Relaxed structures from a DFT study of SiHCl3 adsorbed on β-Si3N4(0001) with 6.0 NH2 and 6.0 NH per nm²

They can include metastable forms and reference structures, such as a clean host or a free molecule. Learned potentials proposed many of the starting structures, and made any amorphous part.

A slab (Cl3H46N69Si46), relaxed in r2SCAN+rVV10 with the first 60 atoms held:
164
Lattice="13.1581 0 0 -6.5791 11.3953 0 0 0 30" pbc="T T F"
H 10.907 0.976 5
H 6.859 1.361 5
H 1.971 1.461 5
H 4.328 4.775 5
H 0.28 5.159 5
H 8.55 5.26 5
H -2.251 8.573 5
H 6.859 8.957 5
H 1.971 9.058 5
H 4.546 1.866 5.36
H -0.657 2.727 5.36
H 9.268 3.005 5.359
H -2.033 5.664 5.36
H 5.922 6.525 5.36
H 2.689 6.803 5.359
H 4.546 9.463 5.36
H -0.657 10.323 5.36
H -3.89 10.602 5.359
N 8.772 0 6.197
Si 10.487 0.212 6.197
Si 7.731 1.379 6.197
Si 1.52 2.207 6.197
N -0.203 2.392 6.197
N 4.609 2.426 6.197
N 8.752 2.779 6.197
N 2.193 3.798 6.197
Si 3.908 4.011 6.197
Si 1.152 5.177 6.197
Si 8.099 6.006 6.197
N -1.97 6.225 6.197
N 6.376 6.191 6.197
N 2.173 6.577 6.197
N -4.386 7.597 6.197
Si -2.672 7.809 6.197
Si 7.731 8.975 6.197
Si 1.52 9.804 6.197
N -0.203 9.989 6.197
N 4.609 10.023 6.197
N -4.406 10.375 6.197
N 4.386 0 7.649
N 10.985 1.02 7.649
N 1.97 1.372 7.649
N 6.782 1.406 7.649
Si 5.059 1.591 7.649
Si -1.152 2.42 7.649
Si 9.251 3.586 7.649
N -2.193 3.799 7.649
N 4.406 4.818 7.649
N 0.203 5.205 7.649
N 8.549 5.171 7.649
Si -1.52 5.389 7.649
Si 5.427 6.218 7.649
Si 2.672 7.384 7.649
N 4.386 7.597 7.649
N -2.173 8.617 7.649
N 1.97 8.969 7.649
N 6.782 9.003 7.649
Si 5.059 9.188 7.649
Si -1.152 10.017 7.649
Si -3.908 11.183 7.649
N 8.771 0 9.13
Si 10.493 0.2 9.102
Si 7.738 1.39 9.101
Si 1.506 2.208 9.101
N -0.218 2.39 9.093
N 4.617 2.412 9.097
N 8.758 2.792 9.092
N 2.193 3.798 9.13
Si 3.914 3.999 9.103
Si 1.16 5.189 9.102
Si 8.084 6.007 9.102
N -1.961 6.213 9.093
N 6.36 6.19 9.095
N 2.181 6.59 9.095
N -4.386 7.598 9.13
Si -2.665 7.798 9.101
Si 7.738 8.987 9.103
Si 1.506 9.805 9.103
N -0.22 9.99 9.097
N 4.617 10.01 9.095
N -4.397 10.389 9.097
N 10.991 1.001 10.555
N 1.952 1.377 10.558
N 6.795 1.42 10.558
Si 5.076 1.588 10.559
Si -1.167 2.408 10.55
Si 9.248 3.605 10.55
N -2.193 3.799 10.636
N 4.411 4.802 10.556
N 0.217 5.22 10.555
N 8.53 5.175 10.555
Si -1.502 5.383 10.55
Si 5.416 6.207 10.557
Si 2.668 7.4 10.557
N 4.386 7.597 10.648
N -2.168 8.599 10.558
N 1.953 8.973 10.556
N 6.795 9.016 10.556
Si 5.075 9.184 10.557
Si -1.162 10.004 10.559
Si -3.913 11.198 10.559
N 4.386 0 10.661
N -0.164 2.43 11.931
N 4.562 2.457 11.939
N 8.766 2.726 11.93
N -2.022 6.24 11.931
N 6.422 6.218 11.938
N 2.174 6.524 11.938
N -0.153 10.014 11.939
N 4.562 10.049 11.938
N -4.409 10.319 11.939
Si 10.479 0.227 12.02
Si 7.734 1.368 12.014
Si 1.528 2.216 12.014
Si 3.896 4.031 12.022
Si 1.143 5.163 12.02
Si 8.116 6.005 12.02
Si -2.683 7.812 12.014
Si 7.719 8.955 12.022
Si 1.543 9.805 12.022
N 8.773 0.001 12.181
N 2.192 3.799 12.181
N -4.386 7.596 12.181
H 4.167 1.833 12.638
H 9.521 2.683 12.614
H -0.504 3.106 12.614
H -2.437 5.608 12.614
H 2.927 6.482 12.624
H 6.082 6.892 12.624
H 4.149 9.418 12.624
H -3.671 10.29 12.638
H -0.497 10.668 12.639
N 10.917 1.129 13.427
N 2.033 1.373 13.442
N 6.752 1.353 13.443
N 4.334 4.93 13.43
N 0.142 5.091 13.427
N 8.678 5.175 13.427
N -2.205 8.671 13.443
N 6.722 8.886 13.43
N 2.103 8.976 13.43
H 1.64 0.447 13.558
H 11.895 1.339 13.563
H 6.148 2.157 13.559
H 8.371 4.222 13.562
H 5.314 5.135 13.562
H -0.528 5.833 13.563
H 1.79 8.025 13.563
H -1.207 8.792 13.56
H 6.053 9.631 13.561
H 4.386 0.001 13.737
H 10.487 0.806 14.283
H 7.292 1.196 14.285
H 1.899 1.919 14.284
H 3.915 4.586 14.283
H 0.637 4.879 14.283
H 8.614 5.708 14.283
H -2.614 8.284 14.284
H 7.229 8.695 14.284
H 2.016 9.512 14.283
Si 4.388 0.001 15.186
Cl 4.479 1.903 15.944
Cl -0.588 10.371 15.943
Cl -3.883 10.521 15.943

A slab (Cl3H46N69Si46), relaxed in r2SCAN+rVV10 with the first 60 atoms held:
164
Lattice="13.1581 0 0 -6.5791 11.3953 0 0 0 30" pbc="T T F"
H 10.907 0.976 5
H 6.859 1.361 5
H 1.971 1.461 5
H 4.328 4.775 5
H 0.28 5.159 5
H 8.55 5.26 5
H -2.251 8.573 5
H 6.859 8.957 5
H 1.971 9.058 5
H 4.546 1.866 5.36
H -0.657 2.727 5.36
H 9.268 3.005 5.359
H -2.033 5.664 5.36
H 5.922 6.525 5.36
H 2.689 6.803 5.359
H 4.546 9.463 5.36
H -0.657 10.323 5.36
H -3.89 10.602 5.359
N 8.772 0 6.197
Si 10.487 0.212 6.197
Si 7.731 1.379 6.197
Si 1.52 2.207 6.197
N -0.203 2.392 6.197
N 4.609 2.426 6.197
N 8.752 2.779 6.197
N 2.193 3.798 6.197
Si 3.908 4.011 6.197
Si 1.152 5.177 6.197
Si 8.099 6.006 6.197
N -1.97 6.225 6.197
N 6.376 6.191 6.197
N 2.173 6.577 6.197
N -4.386 7.597 6.197
Si -2.672 7.809 6.197
Si 7.731 8.975 6.197
Si 1.52 9.804 6.197
N -0.203 9.989 6.197
N 4.609 10.023 6.197
N -4.406 10.375 6.197
N 4.386 0 7.649
N 10.985 1.02 7.649
N 1.97 1.372 7.649
N 6.782 1.406 7.649
Si 5.059 1.591 7.649
Si -1.152 2.42 7.649
Si 9.251 3.586 7.649
N -2.193 3.799 7.649
N 4.406 4.818 7.649
N 0.203 5.205 7.649
N 8.549 5.171 7.649
Si -1.52 5.389 7.649
Si 5.427 6.218 7.649
Si 2.672 7.384 7.649
N 4.386 7.597 7.649
N -2.173 8.617 7.649
N 1.97 8.969 7.649
N 6.782 9.003 7.649
Si 5.059 9.188 7.649
Si -1.152 10.017 7.649
Si -3.908 11.183 7.649
N 8.773 0.001 9.129
Si 10.493 0.201 9.104
Si 7.739 1.389 9.104
Si 1.506 2.21 9.094
N -0.218 2.388 9.098
N 4.612 2.413 9.101
N 8.761 2.792 9.096
N 2.191 3.799 9.13
Si 3.912 4.003 9.103
Si 1.158 5.192 9.104
Si 8.085 6.005 9.103
N -1.959 6.21 9.096
N 6.36 6.188 9.094
N 2.18 6.592 9.095
N -4.386 7.596 9.127
Si -2.665 7.795 9.101
Si 7.737 8.984 9.1
Si 1.508 9.805 9.102
N -0.218 9.99 9.094
N 4.617 10.012 9.094
N -4.399 10.389 9.092
Si -3.906 11.19 10.55
N 10.989 1.002 10.561
N 1.963 1.377 10.551
N 6.797 1.41 10.56
Si 5.079 1.586 10.558
Si -1.164 2.404 10.56
Si 9.249 3.603 10.557
N 4.395 4.812 10.553
N 0.221 5.218 10.561
N 8.536 5.175 10.554
Si -1.5 5.386 10.56
Si 5.415 6.209 10.555
Si 2.67 7.403 10.556
N 4.388 7.601 10.645
N -2.171 8.601 10.553
N 1.952 8.975 10.556
N 6.793 9.018 10.551
Si 5.074 9.188 10.556
Si -1.16 10 10.555
N -2.188 3.797 10.654
N -2.19 11.392 10.654
N -0.15 2.411 11.948
N 4.569 2.472 11.931
N 8.748 2.732 11.939
N 6.426 6.22 11.931
N -2.013 6.255 11.936
N 2.179 6.531 11.937
N -0.155 10.009 11.937
N 4.566 10.056 11.937
N -4.403 10.313 11.935
Si 10.475 0.23 12.03
Si 7.732 1.365 12.022
Si 1.542 2.247 11.979
Si 3.909 4.047 12.034
Si 1.142 5.181 12.034
Si 8.12 6.005 12.02
Si -2.682 7.823 12.018
Si 7.714 8.948 12.016
Si 1.542 9.8 12.025
N 2.199 3.809 12.191
N -4.385 7.596 12.171
N 2.189 11.392 12.179
H 9.501 2.69 12.626
H -0.491 3.095 12.625
H -2.417 5.624 12.628
H 2.926 6.499 12.63
H 6.089 6.897 12.616
H 4.174 9.421 12.632
H -3.628 10.21 12.593
H -0.533 10.631 12.645
H 4.739 1.969 12.793
H 1.532 0.347 13.274
N 10.892 1.139 13.432
N 1.947 1.27 13.439
N 4.349 4.949 13.425
N 0.141 5.127 13.427
N 8.688 5.186 13.427
N -2.255 8.737 13.421
N 6.715 8.871 13.417
N 2.099 8.979 13.432
H 2.946 1.076 13.46
N 6.748 1.343 13.457
H 5.321 5.194 13.546
H 11.86 1.357 13.614
H 8.398 4.234 13.585
H -0.526 5.872 13.563
H 1.794 8.033 13.602
H -1.274 8.895 13.6
H 6.07 9.633 13.573
H 6.392 2.23 13.788
H 7.184 0.863 14.233
H 10.424 0.861 14.284
H 3.934 4.628 14.289
H 0.578 4.852 14.295
H 8.67 5.726 14.28
H -2.737 8.464 14.267
H 7.223 8.673 14.269
H 2.128 9.521 14.283
H 0.416 2.739 14.601
Si 1.433 1.931 15.29
Cl 3.482 2.39 15.538
Cl -5.666 11.37 15.799
Cl 0.895 2.812 17.18

A slab (H45N69Si45), relaxed in r2SCAN+rVV10 with the first 60 atoms held:
159
Lattice="13.1581 0 0 -6.5791 11.3953 0 0 0 26" pbc="T T F"
H 10.907 0.976 5
H 6.859 1.361 5
H 1.971 1.461 5
H 4.328 4.775 5
H 0.28 5.159 5
H 8.55 5.26 5
H -2.251 8.573 5
H 6.859 8.957 5
H 1.971 9.058 5
H 4.546 1.866 5.36
H -0.657 2.727 5.36
H 9.268 3.005 5.359
H -2.033 5.664 5.36
H 5.922 6.525 5.36
H 2.689 6.803 5.359
H 4.546 9.463 5.36
H -0.657 10.323 5.36
H -3.89 10.602 5.359
N 8.772 0 6.197
Si 10.487 0.212 6.197
Si 7.731 1.379 6.197
Si 1.52 2.207 6.197
N -0.203 2.392 6.197
N 4.609 2.426 6.197
N 8.752 2.779 6.197
N 2.193 3.798 6.197
Si 3.908 4.011 6.197
Si 1.152 5.177 6.197
Si 8.099 6.006 6.197
N -1.97 6.225 6.197
N 6.376 6.191 6.197
N 2.173 6.577 6.197
N -4.386 7.597 6.197
Si -2.672 7.809 6.197
Si 7.731 8.975 6.197
Si 1.52 9.804 6.197
N -0.203 9.989 6.197
N 4.609 10.023 6.197
N -4.406 10.375 6.197
N 4.386 0 7.649
N 10.985 1.02 7.649
N 1.97 1.372 7.649
N 6.782 1.406 7.649
Si 5.059 1.591 7.649
Si -1.152 2.42 7.649
Si 9.251 3.586 7.649
N -2.193 3.799 7.649
N 4.406 4.818 7.649
N 0.203 5.205 7.649
N 8.549 5.171 7.649
Si -1.52 5.389 7.649
Si 5.427 6.218 7.649
Si 2.672 7.384 7.649
N 4.386 7.597 7.649
N -2.173 8.617 7.649
N 1.97 8.969 7.649
N 6.782 9.003 7.649
Si 5.059 9.188 7.649
Si -1.152 10.017 7.649
Si -3.908 11.183 7.649
N 8.772 0 9.131
Si 10.493 0.201 9.102
Si 7.738 1.39 9.102
Si 1.506 2.208 9.102
N -0.219 2.392 9.095
N 4.617 2.413 9.095
N 8.76 2.792 9.095
N 2.193 3.798 9.131
Si 3.914 3.999 9.102
Si 1.159 5.189 9.102
Si 8.085 6.006 9.102
N -1.962 6.211 9.095
N 6.36 6.19 9.095
N 2.181 6.59 9.095
N -4.386 7.597 9.131
Si -2.665 7.797 9.102
Si 7.738 8.987 9.102
Si 1.506 9.805 9.102
N -0.219 9.989 9.095
N 4.617 10.01 9.095
N -4.399 10.389 9.095
N 4.386 0 10.649
N 10.99 1.003 10.557
N 1.952 1.376 10.556
N 6.795 1.419 10.556
Si 5.075 1.587 10.556
Si -1.163 2.408 10.557
Si 9.246 3.602 10.557
N -2.193 3.799 10.65
N 4.411 4.801 10.556
N 0.216 5.218 10.557
N 8.531 5.175 10.557
Si -1.504 5.386 10.557
Si 5.416 6.207 10.556
Si 2.667 7.4 10.556
N 4.386 7.597 10.649
N -2.168 8.6 10.556
N 1.952 8.973 10.556
N 6.795 9.016 10.556
Si 5.075 9.184 10.556
Si -1.163 10.005 10.556
Si -3.912 11.198 10.556
N -0.157 2.42 11.939
N 4.561 2.452 11.938
N 8.753 2.725 11.939
N 6.422 6.218 11.938
N -2.017 6.251 11.939
N 2.174 6.523 11.938
N -0.158 10.017 11.938
N 4.562 10.049 11.938
N -4.404 10.321 11.938
Si 10.476 0.227 12.019
Si 7.723 1.362 12.019
Si 1.538 2.209 12.019
Si 3.897 4.025 12.019
Si 1.144 5.161 12.019
Si 8.116 6.007 12.019
Si -2.682 7.824 12.019
Si 7.723 8.96 12.019
Si 1.537 9.806 12.019
N 8.772 0 12.183
N 2.193 3.799 12.183
N -4.386 7.597 12.183
H 4.143 1.819 12.62
H 9.509 2.679 12.621
H -0.496 3.098 12.621
H -2.435 5.619 12.621
H 2.931 6.479 12.62
H 6.082 6.895 12.621
H 4.145 9.416 12.62
H -3.647 10.274 12.619
H -0.496 10.696 12.62
N 10.916 1.129 13.427
N 6.721 1.29 13.426
N 2.101 1.376 13.426
N 4.338 4.927 13.428
N 0.143 5.091 13.427
N 8.678 5.176 13.427
N -2.243 8.728 13.426
N 6.722 8.89 13.427
N 2.098 8.974 13.427
H 1.792 0.424 13.558
H 11.896 1.335 13.559
H 6.051 2.035 13.559
H 8.366 4.224 13.56
H 5.318 5.131 13.561
H -0.525 5.836 13.56
H 1.785 8.023 13.561
H -1.264 8.936 13.559
H 6.055 9.637 13.56
H 10.486 0.804 14.282
H 7.216 1.081 14.281
H 2.035 1.91 14.281
H 3.906 4.603 14.282
H 0.64 4.881 14.282
H 8.612 5.71 14.282
H -2.673 8.404 14.281
H 7.218 8.68 14.282
H 2.033 9.509 14.282
